Relaxed structures from a DFT study of an adatom of P on free-standing monolayer 2H-MoSe2

They can include metastable forms and reference structures, such as a clean host or a free molecule. Learned potentials proposed many of the starting structures, and made any amorphous part.

A slab (Mo36PSe72, charge +2, net moment 1 μB), relaxed in r2SCAN+rVV10:
109
Lattice="19.822 0 0 -9.911 17.1663 0 0 0 19" pbc="T T F"
Se 3.304 1.907 7.245
Se 6.605 1.914 7.202
Se 9.913 1.91 7.177
Se 13.221 1.91 7.192
Se 16.526 1.903 7.233
Se -1.654 4.741 7.23
Se 1.66 4.742 7.238
Se 4.96 4.762 7.202
Se 8.263 4.77 7.175
Se 11.564 4.769 7.172
Se 14.867 4.762 7.193
Se -3.304 7.623 7.184
Se 0.001 7.605 7.203
Se 3.307 7.623 7.187
Se 6.611 7.629 7.177
Se 9.913 7.629 7.172
Se 13.214 7.628 7.175
Se -4.961 10.492 7.184
Se -1.656 10.488 7.184
Se 1.654 10.486 7.183
Se 4.962 10.493 7.184
Se 8.265 10.494 7.192
Se 11.559 10.493 7.193
Se -6.632 13.362 7.23
Se -3.323 13.363 7.202
Se -0.002 13.354 7.183
Se 3.317 13.358 7.194
Se 6.627 13.362 7.222
Se 9.911 13.359 7.233
Se -4.974 16.232 7.238
Se -1.655 16.218 7.187
Se 1.658 16.216 7.184
Se 4.975 16.223 7.222
Se 8.312 16.242 7.348
Se 0.008 1.868 7.366
Se -8.289 16.238 7.366
Mo 9.915 0.005 8.84
Mo 8.269 2.869 8.842
Mo 11.561 2.866 8.838
Mo 6.62 5.726 8.843
Mo 9.914 5.723 8.832
Mo 13.209 5.724 8.838
Mo -1.655 8.579 8.846
Mo 1.656 8.58 8.846
Mo 4.962 8.583 8.84
Mo 8.263 8.578 8.838
Mo 11.562 8.576 8.838
Mo 14.863 8.58 8.839
Mo -3.308 11.442 8.846
Mo -0.001 11.443 8.839
Mo 3.306 11.442 8.843
Mo -1.652 14.31 8.846
Mo 1.652 14.308 8.843
Mo 3.336 0.049 8.944
Mo 6.626 0.01 8.865
Mo 13.208 0.006 8.857
Mo 16.495 0.018 8.921
Mo 1.711 2.863 8.944
Mo 4.972 2.87 8.886
Mo 14.855 2.866 8.871
Mo 18.12 2.869 8.93
Mo 0.002 5.709 8.883
Mo 3.322 5.731 8.865
Mo 16.506 5.729 8.859
Mo 6.609 11.435 8.857
Mo 9.91 11.431 8.871
Mo 13.215 11.429 8.859
Mo -4.965 14.312 8.883
Mo 4.959 14.307 8.871
Mo 8.264 14.275 8.921
Mo 11.544 14.257 8.93
Mo 0.015 0.008 9.092
Se 6.648 1.92 10.523
Se 9.917 1.912 10.499
Se 13.187 1.915 10.513
Se -1.686 4.821 10.548
Se 4.988 4.796 10.523
Se 8.274 4.776 10.499
Se 11.558 4.773 10.496
Se 14.843 4.787 10.514
Se -3.313 7.643 10.507
Se 0 7.643 10.513
Se 3.316 7.649 10.51
Se 6.615 7.631 10.499
Se 9.913 7.622 10.496
Se 13.211 7.627 10.498
Se -4.948 10.474 10.507
Se -1.65 10.491 10.5
Se 1.65 10.492 10.5
Se 4.95 10.481 10.505
Se 8.253 10.462 10.513
Se 11.568 10.459 10.514
Se -6.578 13.295 10.548
Se -3.291 13.344 10.513
Se 0.001 13.349 10.5
Se 3.291 13.344 10.509
Se 6.578 13.31 10.543
Se -1.628 16.212 10.51
Se 1.642 16.212 10.505
Se 4.906 16.207 10.543
Se 3.374 1.947 10.606
Se 16.453 1.929 10.58
Se 1.69 4.827 10.552
Se 9.898 13.283 10.58
Se 8.119 16.131 10.612
Se -4.885 16.215 10.552
Se 0.002 2.126 10.657
Se -8.068 16.104 10.656
P 0.303 0.173 11.828

A slab (Mo36PSe72, net moment 1 μB), relaxed in r2SCAN+rVV10:
109
Lattice="19.822 0 0 -9.911 17.1663 0 0 0 19" pbc="T T F"
Se 0.005 1.914 6.792
Se 3.303 1.907 6.801
Se 6.608 1.907 6.798
Se 9.911 1.907 6.797
Se 13.215 1.908 6.797
Se 16.516 1.922 6.78
Se -1.651 4.767 6.804
Se 1.652 4.771 6.799
Se 4.955 4.768 6.798
Se 8.259 4.768 6.797
Se 11.563 4.769 6.796
Se 14.866 4.773 6.797
Se -3.302 7.63 6.801
Se -0.001 7.629 6.802
Se 3.302 7.629 6.801
Se 6.607 7.628 6.796
Se 9.912 7.628 6.796
Se 13.217 7.63 6.799
Se -4.954 10.491 6.801
Se -1.651 10.49 6.804
Se 1.651 10.49 6.802
Se 4.952 10.487 6.797
Se 8.26 10.489 6.795
Se 11.567 10.487 6.796
Se 6.596 13.34 6.781
Se 9.925 13.339 6.777
Se -6.606 13.353 6.803
Se -3.303 13.351 6.802
Se 0 13.351 6.802
Se 3.303 13.352 6.801
Se -8.25 16.212 6.793
Se -4.952 16.211 6.799
Se -1.652 16.211 6.801
Se 1.648 16.211 6.797
Se 4.942 16.21 6.786
Se 8.262 16.215 6.821
Mo 16.485 0.032 8.435
Mo 8.268 14.257 8.43
Mo 0.033 0.02 8.457
Mo 6.608 0.001 8.457
Mo 9.911 0 8.456
Mo 1.649 2.866 8.456
Mo 4.958 2.862 8.456
Mo 8.26 2.86 8.455
Mo 11.562 2.862 8.453
Mo 14.872 2.865 8.452
Mo 18.169 2.851 8.456
Mo -3.305 5.722 8.457
Mo 0.002 5.722 8.459
Mo 3.305 5.721 8.457
Mo 6.608 5.722 8.454
Mo 9.912 5.722 8.453
Mo 13.214 5.722 8.455
Mo -4.955 8.583 8.458
Mo -1.652 8.582 8.46
Mo 1.651 8.583 8.459
Mo 4.956 8.582 8.455
Mo 8.26 8.581 8.452
Mo 11.563 8.582 8.454
Mo -6.608 11.442 8.457
Mo -3.304 11.444 8.46
Mo 0.001 11.445 8.46
Mo 3.304 11.443 8.457
Mo 6.604 11.443 8.45
Mo 9.916 11.445 8.45
Mo -4.953 14.306 8.459
Mo -1.651 14.304 8.46
Mo 1.651 14.306 8.458
Mo 4.962 14.308 8.451
Mo 11.555 14.307 8.455
Mo -6.603 17.162 8.457
Mo 3.3 17.164 8.452
Se 0.005 1.915 10.121
Se 3.305 1.908 10.112
Se 6.608 1.909 10.113
Se 9.912 1.909 10.112
Se 13.215 1.908 10.108
Se 16.515 1.906 10.116
Se -1.653 4.763 10.113
Se 1.654 4.771 10.117
Se 4.958 4.769 10.113
Se 8.26 4.769 10.111
Se 11.563 4.768 10.111
Se 14.865 4.768 10.113
Se -3.304 7.628 10.116
Se 0 7.629 10.117
Se 3.305 7.629 10.114
Se 6.609 7.629 10.111
Se 9.911 7.629 10.111
Se 13.214 7.629 10.113
Se -4.956 10.49 10.116
Se -1.651 10.49 10.117
Se 1.654 10.491 10.117
Se 4.957 10.489 10.112
Se 8.26 10.49 10.107
Se 11.562 10.489 10.112
Se 6.614 13.345 10.109
Se 9.905 13.348 10.113
Se -6.612 13.353 10.112
Se -3.304 13.352 10.118
Se 0.002 13.352 10.117
Se 3.31 13.355 10.111
Se -8.249 16.212 10.12
Se -4.952 16.213 10.116
Se -1.651 16.214 10.115
Se 1.651 16.214 10.114
Se 4.953 16.219 10.109
Se 8.251 16.204 10.061
P 8.343 16.271 12.223

A slab (Mo36PSe72, net moment 3 μB), relaxed in r2SCAN+rVV10:
109
Lattice="19.822 0 0 -9.911 17.1663 0 0 0 19" pbc="T T F"
Se 0 1.907 6.344
Se 3.305 1.907 6.343
Se 6.608 1.907 6.343
Se 9.912 1.907 6.344
Se 13.215 1.908 6.344
Se 16.518 1.908 6.343
Se -1.652 4.769 6.343
Se 1.652 4.768 6.343
Se 4.956 4.768 6.343
Se 8.259 4.768 6.343
Se 11.563 4.768 6.344
Se 14.866 4.769 6.344
Se -3.304 7.63 6.344
Se -0.001 7.63 6.343
Se 3.303 7.63 6.343
Se 6.607 7.629 6.343
Se 9.911 7.629 6.343
Se 13.214 7.63 6.344
Se -4.956 10.491 6.344
Se -1.652 10.491 6.344
Se 1.651 10.491 6.343
Se 4.955 10.491 6.343
Se 8.259 10.49 6.343
Se 11.562 10.49 6.343
Se -6.607 13.351 6.343
Se -3.304 13.352 6.344
Se 0 13.352 6.344
Se 3.304 13.352 6.344
Se 6.608 13.351 6.343
Se 9.911 13.35 6.343
Se -8.26 16.212 6.344
Se -4.955 16.212 6.344
Se -1.651 16.212 6.344
Se 1.652 16.213 6.344
Se 4.956 16.213 6.344
Se 8.26 16.213 6.344
Mo 0 0 8.003
Mo 3.304 0.001 8
Mo 6.607 0 8.001
Mo 9.911 0 8.001
Mo 13.215 0 8.001
Mo 16.519 0.001 8
Mo -1.652 2.862 8
Mo 1.654 2.861 7.999
Mo 4.956 2.861 8
Mo 8.259 2.861 8.001
Mo 11.563 2.861 8.001
Mo 14.867 2.862 8.001
Mo -3.304 5.722 8.001
Mo 0 5.722 8
Mo 3.304 5.722 8
Mo 6.608 5.722 8
Mo 9.911 5.722 8.001
Mo 13.214 5.722 8.001
Mo -4.956 8.583 8.001
Mo -1.652 8.583 8.001
Mo 1.652 8.583 8
Mo 4.955 8.583 8
Mo 8.259 8.583 8
Mo 11.562 8.583 8.001
Mo -6.608 11.444 8.001
Mo -3.304 11.444 8.001
Mo 0 11.444 8.001
Mo 3.303 11.444 8
Mo 6.607 11.444 8
Mo 9.91 11.443 8.001
Mo -8.259 14.304 8
Mo -4.956 14.305 8.001
Mo -1.652 14.305 8.001
Mo 1.652 14.305 8.001
Mo 4.956 14.305 8.001
Mo 8.26 14.304 8
Se 0.001 1.91 9.657
Se 3.304 1.908 9.659
Se 6.608 1.907 9.658
Se 9.911 1.907 9.658
Se 13.215 1.908 9.658
Se 16.519 1.908 9.659
Se -1.652 4.769 9.658
Se 1.652 4.769 9.657
Se 4.956 4.768 9.657
Se 8.259 4.768 9.658
Se 11.563 4.768 9.658
Se 14.866 4.769 9.658
Se -3.304 7.63 9.658
Se 0 7.629 9.657
Se 3.304 7.629 9.657
Se 6.607 7.629 9.657
Se 9.91 7.629 9.658
Se 13.214 7.63 9.658
Se -4.956 10.491 9.658
Se -1.652 10.491 9.658
Se 1.652 10.49 9.658
Se 4.955 10.49 9.657
Se 8.259 10.49 9.658
Se 11.562 10.49 9.658
Se -6.607 13.351 9.658
Se -3.304 13.352 9.658
Se 0 13.352 9.658
Se 3.304 13.352 9.658
Se 6.608 13.351 9.658
Se 9.911 13.35 9.659
Se -8.257 16.211 9.657
Se -4.956 16.213 9.658
Se -1.652 16.213 9.658
Se 1.653 16.213 9.658
Se 4.956 16.213 9.657
Se 8.258 16.211 9.657
P -9.891 17.136 12.657

A slab (Mo36PSe72, charge +1, net moment 2 μB), relaxed in r2SCAN+rVV10:
109
Lattice="19.822 0 0 -9.911 17.1663 0 0 0 19" pbc="T T F"
Se -0.009 1.913 6.777
Se 3.313 1.913 6.777
Se 6.611 1.909 6.777
Se 9.912 1.909 6.768
Se 13.213 1.909 6.768
Se 16.515 1.909 6.777
Se -1.655 4.77 6.772
Se 1.652 4.761 6.78
Se 4.959 4.769 6.772
Se 8.261 4.768 6.768
Se 11.563 4.768 6.766
Se 14.864 4.768 6.768
Se -3.304 7.629 6.769
Se 0 7.627 6.77
Se 3.304 7.627 6.77
Se 6.608 7.628 6.769
Se 9.912 7.627 6.768
Se 13.214 7.627 6.768
Se -4.956 10.486 6.772
Se -1.654 10.491 6.77
Se 1.652 10.49 6.77
Se 4.958 10.491 6.77
Se 8.26 10.486 6.772
Se 11.563 10.486 6.777
Se -6.607 13.341 6.777
Se 9.911 13.34 6.777
Se -3.31 13.355 6.781
Se -0.002 13.353 6.77
Se 3.305 13.353 6.77
Se 6.614 13.355 6.78
Se -8.259 16.212 6.838
Se -4.946 16.217 6.777
Se -1.649 16.215 6.773
Se 1.652 16.213 6.769
Se 4.952 16.215 6.772
Se 8.25 16.217 6.777
Mo 3.355 0.029 8.448
Mo 6.617 0 8.438
Mo 9.914 0.003 8.428
Mo 13.212 0.003 8.428
Mo 16.509 0 8.437
Mo 19.771 0.029 8.447
Mo 1.652 2.85 8.441
Mo -1.657 2.869 8.437
Mo 4.961 2.869 8.438
Mo 8.265 2.864 8.429
Mo 11.563 2.862 8.426
Mo 14.861 2.864 8.429
Mo -0.004 5.721 8.431
Mo 3.307 5.721 8.431
Mo 6.612 5.722 8.428
Mo 9.912 5.721 8.426
Mo 13.214 5.721 8.426
Mo 16.514 5.722 8.428
Mo -1.653 8.582 8.427
Mo 1.652 8.581 8.427
Mo 4.957 8.582 8.427
Mo 8.261 8.579 8.428
Mo 11.563 8.576 8.429
Mo 14.865 8.579 8.428
Mo -6.603 11.435 8.438
Mo -3.306 11.441 8.432
Mo -0.001 11.445 8.427
Mo 3.305 11.445 8.427
Mo 6.61 11.441 8.431
Mo 9.907 11.435 8.437
Mo 11.563 14.246 8.448
Mo -4.965 14.31 8.441
Mo -1.651 14.308 8.432
Mo 1.652 14.306 8.427
Mo 4.955 14.308 8.431
Mo 8.269 14.31 8.441
Se -8.259 16.212 10.014
Se -0.016 1.932 10.106
Se 3.32 1.932 10.106
Se 6.621 1.915 10.092
Se 9.916 1.91 10.087
Se 13.21 1.91 10.086
Se 16.505 1.915 10.092
Se -1.659 4.779 10.091
Se 1.652 4.771 10.089
Se 4.963 4.779 10.091
Se 8.264 4.771 10.086
Se 11.563 4.768 10.084
Se 14.862 4.771 10.086
Se -3.304 7.629 10.086
Se 0 7.631 10.086
Se 3.304 7.631 10.086
Se 6.608 7.629 10.086
Se 9.911 7.624 10.086
Se 13.215 7.624 10.086
Se -4.95 10.478 10.091
Se -1.65 10.489 10.086
Se 1.652 10.49 10.084
Se 4.954 10.489 10.086
Se 8.254 10.478 10.091
Se 11.563 10.475 10.092
Se -6.594 13.325 10.106
Se -3.301 13.35 10.089
Se 6.605 13.35 10.089
Se 9.897 13.325 10.106
Se 0.002 13.351 10.086
Se 3.302 13.351 10.086
Se -4.926 16.214 10.106
Se -1.638 16.213 10.091
Se 1.652 16.213 10.086
Se 4.942 16.213 10.091
Se 8.229 16.214 10.106
P -8.258 16.213 12.234

A slab (Mo36PSe72, charge +1), relaxed in r2SCAN+rVV10:
109
Lattice="19.822 0 0 -9.911 17.1663 0 0 0 19" pbc="T T F"
Se 3.317 1.914 7.008
Se 6.62 1.906 6.992
Se 9.922 1.908 6.988
Se 13.226 1.915 7.003
Se 16.528 1.92 7.029
Se 1.649 4.764 7.03
Se 4.961 4.779 6.993
Se 8.272 4.775 6.985
Se 11.576 4.775 7
Se 14.875 4.771 7.028
Se -3.305 7.622 7.035
Se -0.01 7.608 7.033
Se 3.299 7.63 7.001
Se 6.615 7.638 6.988
Se 9.924 7.636 7
Se 13.221 7.633 7.022
Se -4.962 10.492 7.035
Se -1.665 10.482 7.026
Se 1.641 10.482 7.005
Se 4.956 10.491 6.991
Se 8.272 10.495 7.003
Se 11.57 10.496 7.028
Se -0.013 13.345 7.005
Se 3.299 13.349 6.99
Se -3.327 13.352 7.033
Se 6.614 13.351 6.996
Se 9.927 13.353 7.029
Se -4.96 16.211 7.031
Se -1.653 16.207 7.001
Se 1.653 16.212 6.991
Se 4.959 16.218 6.996
Se 8.277 16.222 7.016
Se 0.003 1.903 7.092
Se -1.658 4.74 7.059
Se -6.634 13.36 7.059
Se -8.261 16.217 7.092
Mo 9.916 0.002 8.65
Mo 8.273 2.867 8.644
Mo 6.62 5.73 8.644
Mo 4.96 8.585 8.649
Mo 4.953 14.303 8.648
Mo 6.621 0.006 8.665
Mo 13.213 0.001 8.652
Mo 16.515 0 8.668
Mo 3.334 0.052 8.697
Mo 18.14 2.839 8.73
Mo 1.712 2.86 8.697
Mo 4.981 2.875 8.656
Mo 11.566 2.864 8.653
Mo 14.863 2.859 8.685
Mo 0.001 5.704 8.702
Mo 3.316 5.73 8.665
Mo 9.917 5.725 8.652
Mo 13.215 5.722 8.676
Mo 16.514 5.72 8.702
Mo -1.655 8.577 8.69
Mo 1.653 8.578 8.669
Mo 8.264 8.584 8.654
Mo 11.564 8.582 8.676
Mo 14.864 8.581 8.69
Mo -3.31 11.444 8.69
Mo -0.003 11.441 8.668
Mo 3.302 11.442 8.65
Mo 6.608 11.441 8.652
Mo 9.908 11.441 8.685
Mo 13.211 11.441 8.702
Mo -4.97 14.314 8.702
Mo -1.655 14.308 8.669
Mo 1.65 14.304 8.65
Mo 8.259 14.302 8.668
Mo 11.529 14.29 8.73
Mo 9.876 17.145 8.722
Se 3.373 1.947 10.349
Se 6.636 1.922 10.313
Se 9.915 1.91 10.307
Se 13.197 1.899 10.321
Se 1.687 4.785 10.344
Se 4.983 4.785 10.312
Se 8.267 4.772 10.304
Se 11.555 4.765 10.319
Se 14.851 4.766 10.347
Se 0.008 7.629 10.343
Se 3.318 7.639 10.32
Se 6.612 7.631 10.306
Se 9.905 7.623 10.319
Se 13.207 7.625 10.339
Se -1.646 10.493 10.34
Se 1.657 10.492 10.319
Se 4.954 10.49 10.308
Se 8.244 10.479 10.321
Se 11.554 10.477 10.347
Se 3.301 13.35 10.306
Se 6.593 13.343 10.313
Se -3.299 13.357 10.343
Se 0.005 13.354 10.319
Se -4.923 16.234 10.344
Se -1.636 16.22 10.32
Se 1.652 16.211 10.308
Se 4.941 16.203 10.313
Se 8.213 16.186 10.335
Se 0.072 1.928 10.415
Se 16.479 1.887 10.359
Se -1.664 4.773 10.365
Se -3.307 7.634 10.353
Se -4.953 10.484 10.353
Se -6.609 13.337 10.365
Se 9.874 13.327 10.359
Se -8.204 16.264 10.416
P 0.821 0.473 12.015

A slab (Mo36PSe72, charge +1, net moment 2 μB), relaxed in HSE06:
109
Lattice="19.6876 0 0 -9.8438 17.05 0 0 0 19" pbc="T T F"
Se -0.009 1.899 6.78
Se 3.29 1.898 6.781
Se 6.565 1.896 6.777
Se 9.845 1.896 6.767
Se 13.124 1.896 6.767
Se 16.404 1.896 6.777
Se -1.644 4.737 6.772
Se 1.641 4.728 6.78
Se 4.925 4.737 6.772
Se 8.205 4.736 6.767
Se 11.485 4.736 6.765
Se 14.764 4.736 6.767
Se -3.282 7.577 6.768
Se 0 7.575 6.769
Se 3.282 7.575 6.769
Se 6.563 7.577 6.768
Se 9.845 7.576 6.767
Se 13.124 7.576 6.767
Se -4.922 10.416 6.771
Se -1.643 10.42 6.769
Se 1.641 10.419 6.768
Se 4.924 10.42 6.769
Se 8.204 10.416 6.772
Se 11.485 10.416 6.777
Se -6.563 13.251 6.781
Se -3.288 13.265 6.78
Se -0.002 13.262 6.769
Se 3.283 13.262 6.769
Se 6.569 13.265 6.78
Se 9.845 13.251 6.781
Se -8.203 16.103 6.844
Se -4.914 16.108 6.78
Se -1.638 16.105 6.771
Se 1.641 16.103 6.768
Se 4.919 16.105 6.771
Se 8.195 16.108 6.78
Mo 3.331 0.029 8.447
Mo 6.573 0 8.431
Mo 9.847 0.002 8.42
Mo 13.123 0.003 8.42
Mo 16.396 0 8.431
Mo 19.638 0.029 8.447
Mo 1.641 2.832 8.436
Mo 8.208 2.845 8.421
Mo 11.485 2.842 8.417
Mo 14.761 2.845 8.421
Mo -1.645 2.851 8.431
Mo 4.927 2.85 8.431
Mo -0.003 5.683 8.423
Mo 3.285 5.683 8.423
Mo 6.566 5.684 8.42
Mo 9.845 5.683 8.417
Mo 13.124 5.683 8.417
Mo 16.403 5.684 8.42
Mo -1.641 8.524 8.419
Mo 1.641 8.524 8.419
Mo 4.923 8.524 8.419
Mo 8.204 8.521 8.42
Mo 11.485 8.519 8.421
Mo 14.765 8.521 8.42
Mo -6.557 11.358 8.431
Mo -3.283 11.364 8.423
Mo -0.001 11.367 8.419
Mo 3.283 11.367 8.419
Mo 6.565 11.364 8.423
Mo 9.839 11.358 8.431
Mo -4.93 14.213 8.435
Mo -1.639 14.211 8.423
Mo 1.641 14.209 8.419
Mo 4.92 14.211 8.423
Mo 8.212 14.213 8.436
Mo 11.485 14.151 8.447
Se -8.203 16.103 10.007
Se -0.017 1.923 10.094
Se 3.298 1.924 10.094
Se 6.577 1.902 10.077
Se 9.849 1.897 10.071
Se 13.12 1.897 10.071
Se 16.393 1.902 10.077
Se -1.648 4.749 10.077
Se 1.641 4.742 10.075
Se 4.93 4.749 10.077
Se 8.208 4.739 10.071
Se 11.485 4.736 10.068
Se 14.761 4.739 10.071
Se -3.281 7.577 10.07
Se 0 7.58 10.071
Se 3.282 7.58 10.071
Se 6.563 7.577 10.07
Se 9.844 7.572 10.071
Se 13.125 7.572 10.071
Se -4.915 10.406 10.076
Se -1.638 10.418 10.071
Se 1.641 10.419 10.068
Se 4.92 10.418 10.071
Se 8.196 10.406 10.077
Se 11.485 10.403 10.077
Se -6.545 13.231 10.094
Se 9.827 13.232 10.094
Se -3.276 13.258 10.075
Se 0.003 13.26 10.071
Se 3.279 13.26 10.071
Se 6.558 13.258 10.075
Se -4.888 16.103 10.094
Se -1.626 16.103 10.076
Se 1.641 16.103 10.07
Se 4.907 16.103 10.076
Se 8.17 16.103 10.094
P -8.207 16.107 12.235

A slab (Mo36PSe72, charge +1), relaxed in HSE06:
109
Lattice="19.6876 0 0 -9.8438 17.05 0 0 0 19" pbc="T T F"
Se 3.297 1.903 6.995
Se 6.576 1.893 6.988
Se 9.854 1.895 6.988
Se 13.133 1.902 7
Se 16.415 1.91 7.023
Se 1.638 4.736 7.021
Se 4.927 4.748 6.988
Se 8.215 4.743 6.985
Se 11.495 4.742 6.999
Se 14.772 4.739 7.023
Se -3.283 7.57 7.029
Se -0.01 7.559 7.027
Se 3.277 7.581 6.998
Se 6.568 7.586 6.988
Se 9.854 7.584 6.999
Se 13.13 7.58 7.017
Se -4.929 10.421 7.029
Se -1.653 10.412 7.02
Se 1.629 10.412 7.002
Se 4.92 10.42 6.99
Se 8.214 10.422 7
Se 11.49 10.424 7.023
Se -3.303 13.261 7.027
Se -0.012 13.255 7.002
Se 3.275 13.257 6.988
Se 6.566 13.258 6.99
Se 9.862 13.261 7.023
Se -4.924 16.1 7.021
Se -1.64 16.097 6.998
Se 1.64 16.101 6.99
Se 4.921 16.107 6.991
Se 8.211 16.107 6.998
Se -0.002 1.896 7.07
Se -1.649 4.709 7.052
Se -6.59 13.268 7.052
Se -8.203 16.101 7.07
Mo 9.847 0.001 8.642
Mo 13.123 0.001 8.643
Mo 8.215 2.847 8.636
Mo 11.487 2.844 8.646
Mo 4.944 2.854 8.641
Mo 6.573 5.69 8.636
Mo 9.849 5.686 8.645
Mo 4.925 8.527 8.642
Mo 8.206 8.526 8.646
Mo 3.279 11.365 8.642
Mo 6.562 11.364 8.643
Mo 1.638 14.207 8.642
Mo 4.918 14.206 8.637
Mo 6.574 0.004 8.652
Mo 16.403 0 8.65
Mo 3.308 0.05 8.674
Mo 1.698 2.84 8.674
Mo 14.761 2.84 8.672
Mo 18.019 2.821 8.717
Mo 0 5.666 8.686
Mo 3.291 5.691 8.652
Mo 13.125 5.683 8.665
Mo 16.402 5.681 8.688
Mo -1.644 8.52 8.676
Mo 1.641 8.52 8.658
Mo 11.484 8.524 8.665
Mo 14.763 8.523 8.677
Mo -3.288 11.366 8.676
Mo -0.004 11.364 8.658
Mo 9.84 11.363 8.672
Mo 13.121 11.364 8.688
Mo -4.937 14.217 8.687
Mo -1.645 14.211 8.658
Mo 8.201 14.206 8.65
Mo 11.452 14.195 8.717
Mo 9.808 17.029 8.682
Se 3.343 1.93 10.321
Se 6.586 1.907 10.294
Se 9.846 1.896 10.292
Se 13.109 1.886 10.304
Se 16.367 1.871 10.336
Se -1.652 4.742 10.343
Se 1.672 4.747 10.319
Se 4.945 4.75 10.294
Se 8.208 4.739 10.29
Se 11.477 4.733 10.304
Se 14.751 4.733 10.327
Se -3.285 7.582 10.332
Se 0.006 7.577 10.322
Se 3.293 7.585 10.302
Se 6.565 7.579 10.292
Se 9.837 7.573 10.304
Se 13.118 7.574 10.321
Se -4.92 10.414 10.332
Se -1.637 10.422 10.32
Se 1.644 10.421 10.302
Se 4.92 10.42 10.293
Se 8.188 10.409 10.304
Se 11.475 10.408 10.327
Se -6.563 13.248 10.343
Se 9.804 13.238 10.335
Se -3.279 13.267 10.322
Se 0.003 13.264 10.302
Se 3.279 13.26 10.29
Se 6.549 13.256 10.292
Se -4.896 16.125 10.319
Se -1.628 16.109 10.302
Se 1.64 16.101 10.293
Se 4.911 16.094 10.292
Se 8.166 16.081 10.306
Se 0.075 1.891 10.37
Se -8.169 16.17 10.371
P 0.827 0.478 12.015

A slab (Mo36PSe72, net moment 1 μB), relaxed in HSE06:
109
Lattice="19.6876 0 0 -9.8438 17.05 0 0 0 19" pbc="T T F"
Se 0.004 1.9 6.793
Se 3.281 1.894 6.8
Se 6.563 1.894 6.795
Se 9.844 1.894 6.795
Se 13.126 1.895 6.797
Se 16.404 1.906 6.784
Se -1.64 4.733 6.803
Se 1.641 4.739 6.797
Se 4.922 4.737 6.795
Se 8.204 4.736 6.795
Se 11.485 4.737 6.795
Se 14.766 4.74 6.796
Se -3.28 7.578 6.799
Se 0 7.577 6.799
Se 3.28 7.578 6.797
Se 6.563 7.578 6.794
Se 9.845 7.577 6.794
Se 13.127 7.578 6.797
Se -4.921 10.42 6.798
Se -1.641 10.419 6.8
Se 1.64 10.419 6.798
Se 4.919 10.417 6.795
Se 8.204 10.419 6.795
Se 11.488 10.417 6.795
Se -6.563 13.263 6.802
Se -3.281 13.261 6.799
Se 0 13.26 6.798
Se 3.281 13.261 6.8
Se 6.552 13.251 6.783
Se 9.856 13.251 6.78
Se -8.195 16.104 6.795
Se -4.919 16.102 6.797
Se -1.641 16.101 6.797
Se 1.637 16.101 6.795
Se 4.91 16.101 6.788
Se 8.206 16.107 6.824
Mo 6.563 0.001 8.447
Mo 9.843 0.001 8.446
Mo 16.375 0.028 8.436
Mo 1.638 2.847 8.448
Mo 4.924 2.843 8.446
Mo 8.204 2.842 8.445
Mo 11.484 2.843 8.445
Mo 14.77 2.845 8.445
Mo 18.046 2.833 8.45
Mo -3.283 5.684 8.449
Mo 0.002 5.683 8.449
Mo 3.282 5.684 8.447
Mo 6.563 5.684 8.444
Mo 9.845 5.684 8.444
Mo 13.125 5.684 8.446
Mo -4.921 8.525 8.448
Mo -1.64 8.524 8.449
Mo 1.64 8.525 8.448
Mo 4.922 8.524 8.446
Mo 8.204 8.524 8.444
Mo 11.485 8.524 8.446
Mo -6.562 11.365 8.448
Mo -3.282 11.367 8.449
Mo 0.001 11.367 8.449
Mo 3.281 11.365 8.447
Mo 6.559 11.365 8.443
Mo 9.849 11.368 8.444
Mo -4.92 14.21 8.449
Mo -1.641 14.208 8.449
Mo 1.639 14.209 8.448
Mo 4.928 14.211 8.444
Mo 8.209 14.164 8.427
Mo 11.477 14.21 8.448
Mo -6.557 17.046 8.448
Mo 3.277 17.047 8.445
Mo 0.031 0.021 8.453
Se 8.197 16.096 10.049
Se 0.006 1.904 10.107
Se 3.284 1.896 10.096
Se 6.564 1.896 10.096
Se 9.844 1.896 10.095
Se 13.124 1.896 10.094
Se 16.402 1.895 10.104
Se -1.641 4.732 10.097
Se 1.644 4.74 10.1
Se 4.924 4.737 10.096
Se 8.204 4.737 10.094
Se 11.484 4.736 10.096
Se 14.764 4.737 10.098
Se -3.281 7.577 10.099
Se 0 7.577 10.1
Se 3.283 7.578 10.097
Se 6.564 7.578 10.095
Se 9.843 7.577 10.095
Se 13.124 7.578 10.097
Se -4.922 10.419 10.099
Se -1.64 10.419 10.099
Se 1.641 10.419 10.099
Se 4.922 10.417 10.096
Se 8.204 10.419 10.092
Se 11.484 10.418 10.097
Se -6.566 13.262 10.096
Se -3.281 13.261 10.1
Se 0.001 13.261 10.099
Se 3.285 13.263 10.095
Se 6.567 13.254 10.095
Se 9.838 13.258 10.1
Se -8.19 16.103 10.105
Se -4.917 16.103 10.1
Se -1.64 16.104 10.097
Se 1.638 16.104 10.098
Se 4.914 16.108 10.097
P 8.273 16.149 12.22
